Relaxed crystal structures

Na2CrF6 (P42/mnm), relaxed in r2SCAN:
{"group": "P4_2/mnm", "cell": {"a": 4.915, "c": 9.759}, "sites": [["Cr", "2a", 0, 0, 0], ["Na", "4e", 0, 0, 0.3345], ["F", "4f", 0.2608, 0.2608, 0], ["F", "8j", 0.3183, 0.3183, 0.3632]]}

CrF4 (P42/mnm), relaxed in r2SCAN:
{"group": "P4_2/mnm", "cell": {"a": 8.218, "c": 3.782}, "sites": [["Cr", "4f", 0.1341, 0.1341, 0], ["F", "4g", 0.0993, 0.9007, 0], ["F", "8i", 0.339, 0.1078, 0], ["F", "4g", 0.6269, 0.3731, 0]]}

Cr2F7 (Imma), relaxed in r2SCAN:
{"group": "Imma", "cell": {"a": 7.148, "b": 10.492, "c": 6.412}, "sites": [["Cr", "4c", 0.25, 0.25, 0.25], ["Cr", "4b", 0, 0, 0.5], ["F", "4e", 0, 0.25, 0.1498], ["F", "8h", 0, 0.4608, 0.7635], ["F", "16j", 0.1865, 0.3767, 0.4509]]}

CrF4 (R-3), relaxed in r2SCAN:
{"group": "R-3", "cell": {"a": 10.258, "c": 6.282}, "sites": [["Cr", "9d", 0.5, 0.5, 0.5], ["F", "18f", 0.2281, 0.2622, 0.0745], ["F", "18f", 0.3735, 0.5282, 0.354]]}

CrF4 (I41md), relaxed in r2SCAN:
{"group": "I4_1md", "cell": {"a": 6.322, "c": 5.967}, "sites": [["Cr", "4a", 0, 0, 0], ["F", "8b", 0, 0.1975, 0.2464], ["F", "8b", 0, 0.207, 0.8168]]}

CrF4 (P41212), relaxed in r2SCAN:
{"group": "P4_12_12", "cell": {"a": 5.154, "c": 8.918}, "sites": [["Cr", "4a", 0.1139, 0.1139, 0], ["F", "8b", 0.1906, 0.436, 0.101], ["F", "8b", 0.8386, 0.0846, 0.1041]]}

NaCr2F6 (C2/c), relaxed in r2SCAN:
{"group": "C2/c", "cell": {"a": 5.155, "b": 9.388, "c": 8.913, "beta": 90.68}, "sites": [["Cr", "4a", 0, 0, 0], ["Cr", "4e", 0, 0.343, 0.25], ["Na", "4e", 0, 0.6726, 0.25], ["F", "8f", 0.8655, 0.1936, 0.1286], ["F", "8f", 0.3226, 0.9877, 0.1265], ["F", "8f", 0.8077, 0.8552, 0.1263]]}

Cr2F7 (P-1), relaxed in r2SCAN:
{"group": "P-1", "cell": {"a": 4.822, "b": 7.121, "c": 6.464, "alpha": 86.73, "beta": 68.06, "gamma": 89.3}, "sites": [["Cr", "2i", 0.8434, 0.784, 0.783], ["Cr", "2i", 0.8676, 0.2849, 0.783], ["F", "2i", 0.9861, 0.0315, 0.791], ["F", "2i", 0.1528, 0.7508, 0.5049], ["F", "2i", 0.6096, 0.8777, 0.6565], ["F", "2i", 0.8976, 0.3072, 0.0658], ["F", "2i", 0.459, 0.1955, 0.9348], ["F", "2i", 0.2851, 0.4693, 0.213], ["F", "2i", 0.7697, 0.6305, 0.3466]]}

Cr5F12 (P-1), relaxed in r2SCAN:
{"group": "P-1", "cell": {"a": 4.922, "b": 4.956, "c": 9.137, "alpha": 92.06, "beta": 92.16, "gamma": 83.47}, "sites": [["Cr", "2i", 0.0049, 0.0042, 0.3208], ["Cr", "2i", 0.5149, 0.51, 0.1613], ["Cr", "1h", 0.5, 0.5, 0.5], ["F", "2i", 0.7924, 0.2091, 0.1692], ["F", "2i", 0.2357, 0.8082, 0.1749], ["F", "2i", 0.8006, 0.1844, 0.4989], ["F", "2i", 0.6762, 0.6584, 0.9988], ["F", "2i", 0.7133, 0.6832, 0.3149], ["F", "2i", 0.3368, 0.3471, 0.3193]]}

Cr2F5 (C2/c), relaxed in r2SCAN:
{"group": "C2/c", "cell": {"a": 7.828, "b": 7.44, "c": 7.428, "beta": 124.49}, "sites": [["Cr", "4a", 0, 0, 0], ["Cr", "4b", 0, 0.5, 0], ["F", "4e", 0, 0.0652, 0.25], ["F", "8f", 0.2963, 0.9739, 0.1797], ["F", "8f", 0.0284, 0.2462, 0.9607]]}
